Relaxed surfaces of BiLi3S3 (P-31m)

Miller indices refer to the conventional cell with roughly a = 7.1 Å, c = 6.5 Å. A slab's termination, or an adsorbate's site, needn't be the most stable one. Unless it was free, the lattice is the bulk crystal's, which may come from another functional.

A (0001) slab (4 Bi, 12 Li and 12 S atoms), relaxed in r2SCAN:
28
Lattice="7.0207 0 0 -3.5103 6.0801 0 0 0 25.8895" pbc="T T F"
Li 4.941 0 7.457
Li 1.04 1.801 7.457
Li -2.471 4.279 7.457
S 2.586 0 7.891
S -1.293 2.239 7.891
S 2.217 3.841 7.891
Bi 3.51 2.027 9.648
Bi 0 4.053 9.648
S 4.589 0 11.33
S 1.216 2.106 11.33
S -2.295 3.975 11.33
Li 2.286 0 12.067
Li -1.143 1.979 12.067
Li 2.368 4.101 12.067
Li 4.735 0 13.822
Li 1.143 1.979 13.822
Li -2.368 4.101 13.822
S 2.431 0 14.559
S -1.216 2.106 14.559
S 2.295 3.975 14.559
Bi 3.51 2.027 16.242
Bi 0 4.053 16.242
S 4.435 0 17.998
S 1.293 2.239 17.998
S -2.217 3.841 17.998
Li 2.079 0 18.433
Li -1.04 1.801 18.433
Li 2.471 4.279 18.433

A (0001) slab (4 Bi, 12 Li and 12 S atoms), relaxed in r2SCAN:
28
Lattice="7.0207 0 0 -3.5103 6.0801 0 0 0 27.6572" pbc="T T F"
Bi 3.51 2.027 7.674
S 4.729 0.195 8.923
S 1.315 1.887 8.923
S 4.487 3.998 8.923
Li -1.044 2.198 9.6
Li 2.128 4.077 9.6
Li -1.085 5.885 9.6
Li 4.801 0.12 11.407
Li 1.214 1.863 11.407
Li 4.516 4.098 11.407
S -1.159 2.192 12.096
S 2.192 3.98 12.096
S -1.033 5.988 12.096
Bi 0 4.053 13.656
Bi 3.51 2.027 14.001
S 4.543 0.092 15.561
S 1.319 2.1 15.561
S 4.669 3.888 15.561
Li -1.006 1.982 16.251
Li 2.297 4.218 16.251
Li -1.29 5.96 16.251
Li 4.595 0.195 18.057
Li 1.382 2.003 18.057
Li 4.554 3.882 18.057
S -0.977 2.082 18.734
S 2.196 4.193 18.734
S -1.219 5.885 18.734
Bi 0 4.053 19.984

A (11-22) slab (10 Bi, 30 Li and 30 S atoms), relaxed in r2SCAN:
70
Lattice="9.6349 0 0 0 12.1601 0 0 0 25.082" pbc="T T F"
S 0.719 0 7.179
Li 9.185 6.08 7.316
S 0.487 3.835 7.437
S 0.487 8.325 7.437
Li 8.976 1.731 7.861
Bi 2.525 2.061 7.871
Bi 2.525 10.099 7.871
Li 8.976 10.43 7.861
S 4.67 0 8.175
Li 5.71 2.155 8.171
S 4.402 4.043 8.21
Li 3.177 6.08 8.238
S 4.402 8.117 8.21
Li 5.71 10.006 8.171
S 7.854 6.08 9.348
S 7.529 2.226 9.729
S 7.529 9.935 9.729
Li 6.411 0 9.932
Li 6.14 4.325 9.889
Li 6.14 7.835 9.889
Bi 9.583 4.107 10.041
Bi 9.583 8.053 10.041
Li 3.506 0 10.289
Li 3.401 3.986 10.368
Li 3.401 8.175 10.368
S 2.062 1.998 10.486
S 2.062 10.162 10.486
S 1.999 6.08 10.566
S 5.201 0 12.038
S 5.047 3.974 12.132
S 5.047 8.186 12.132
Li 3.762 1.925 12.423
Li 3.771 6.08 12.363
Li 3.762 10.235 12.423
Bi 7.077 2.12 12.541
Bi 7.077 10.041 12.541
Li 0.757 1.925 12.659
Li 0.748 6.08 12.719
Li 0.757 10.235 12.659
S 9.107 3.974 12.95
S 9.107 8.186 12.95
S 8.953 0 13.044
S 2.52 6.08 14.516
S 2.457 1.998 14.596
S 2.457 10.162 14.596
Li 1.118 3.986 14.714
Li 1.118 8.175 14.714
Li 1.014 0 14.793
Bi 4.571 4.107 15.041
Bi 4.571 8.053 15.041
Li 7.743 0 15.15
Li 8.014 4.325 15.193
Li 8.014 7.835 15.193
S 6.625 2.226 15.354
S 6.625 9.935 15.354
S 6.3 6.08 15.734
Li 1.342 6.08 16.844
S 9.484 0 16.907
Li 8.444 2.155 16.911
S 0.117 4.043 16.872
S 0.117 8.117 16.872
Li 8.444 10.006 16.911
Li 5.178 1.731 17.221
Bi 1.994 2.061 17.211
Bi 1.994 10.099 17.211
Li 5.178 10.43 17.221
S 4.032 3.835 17.645
S 4.032 8.325 17.645
Li 4.969 6.08 17.767
S 3.8 0 17.903

A (11-21) slab (8 Bi, 24 Li and 24 S atoms), relaxed in r2SCAN:
56
Lattice="9.6349 0 0 1.9613 9.4332 0 0 0 25.6759" pbc="T T F"
Li 2.286 1.86 7.382
Li 9.066 4.681 7.481
Li 6.428 7.923 7.481
S 8.659 7.043 7.891
S 4.287 0.728 7.965
S 1.585 4.049 7.965
S 0.272 0.221 8.145
Bi 7.017 0.555 8.265
Bi 1.971 6.757 8.265
S 7.436 3.241 8.542
S 4.687 6.62 8.542
Li 6.879 5.596 8.952
Li 9.696 2.438 9.139
Li 4.361 8.996 9.139
Li 8.995 7.317 10.232
Li 4.5 1.128 10.294
Li 2.02 4.176 10.294
S 6.74 0.272 10.902
S 1.638 6.543 10.902
S 4.269 3.473 11.145
Bi 7.097 3.16 11.259
Bi 4.538 6.305 11.259
S 7.31 5.946 11.362
S 9.894 2.98 11.592
S 4.932 9.081 11.592
Li 2.49 2.026 12.168
Li 9.519 5.242 12.217
Li 7.07 8.253 12.217
Li 7.193 0.515 13.459
Li 4.587 3.731 13.508
Li 1.968 6.938 13.459
S 6.818 2.777 14.084
S 4.107 6.11 14.084
S 11.363 9.244 14.313
Bi 9.615 2.597 14.417
Bi 4.5 8.885 14.417
S 2.808 2.284 14.531
S 9.972 5.485 14.773
S 7.4 8.647 14.773
Li 5.057 1.581 15.382
Li 2.577 4.629 15.382
Li 9.678 7.873 15.443
Li 7.016 3.319 16.537
Li 4.677 6.194 16.537
Li 0.198 0.161 16.724
S 9.276 2.516 17.134
S 4.352 8.57 17.134
Bi 9.695 5.202 17.411
Bi 7.067 8.433 17.411
S 6.805 5.536 17.531
S 5.492 1.708 17.711
S 2.79 5.029 17.711
S 10.015 8.147 17.785
Li 7.646 1.076 18.195
Li 2.61 7.267 18.195
Li 4.791 3.897 18.294

A (20-21) slab (8 Bi, 24 Li and 24 S atoms), relaxed in r2SCAN:
56
Lattice="7.0207 0 0 3.5103 14.5304 0 0 0 25.7596" pbc="T T F"
S 7.755 11.741 7.094
Li 5.578 12.627 7.594
S 1.094 4.035 8.102
Li 7.924 13.835 8.149
Bi 6.661 9.781 8.339
Li 5.88 4.761 8.498
S 2.263 0.223 8.645
Li 9.25 11.51 9.006
S 4.589 11.055 9.068
Li 8.142 6.122 9.202
Bi 7.228 1.951 9.254
S 5.927 6.942 9.47
S 4.706 3.203 9.953
S 9.203 13.784 10.121
Li 2.394 3.941 10.175
Li 4.563 13.272 10.236
S 7.98 10.059 10.599
Li 4.6 5.507 10.923
Bi 3.632 0.774 10.982
Li 5.713 10.775 11.19
S 2.248 6.111 11.311
S 1.177 2.415 11.66
Li 8.199 12.305 11.732
Bi 6.975 7.52 11.813
Li 5.848 3.06 12.062
S 5.955 12.989 12.205
Li 1.134 4.648 12.836
S 4.703 9.192 12.751
Li 9.397 9.883 12.924
S 5.828 5.338 13.008
S 4.576 1.542 13.555
Li 4.683 11.471 13.698
Bi 3.556 7.01 13.946
Li 2.332 2.225 14.028
S 9.354 12.115 14.099
S 8.283 8.42 14.448
Li 4.818 3.756 14.569
Li 5.931 9.023 14.837
Bi 6.899 13.756 14.778
S 2.551 4.472 15.16
Li 5.968 1.258 15.524
S 1.328 0.746 15.638
Li 8.137 10.589 15.584
S 5.825 11.328 15.806
S 4.604 7.588 16.29
Bi 3.303 12.579 16.505
Li 2.389 8.408 16.558
S 5.942 3.475 16.691
Li 1.281 3.021 16.753
S 8.268 14.307 17.114
Li 4.651 9.77 17.262
Bi 3.87 4.75 17.421
Li 2.607 0.695 17.611
S 9.437 10.495 17.657
Li 4.953 1.903 18.166
S 2.776 2.789 18.666
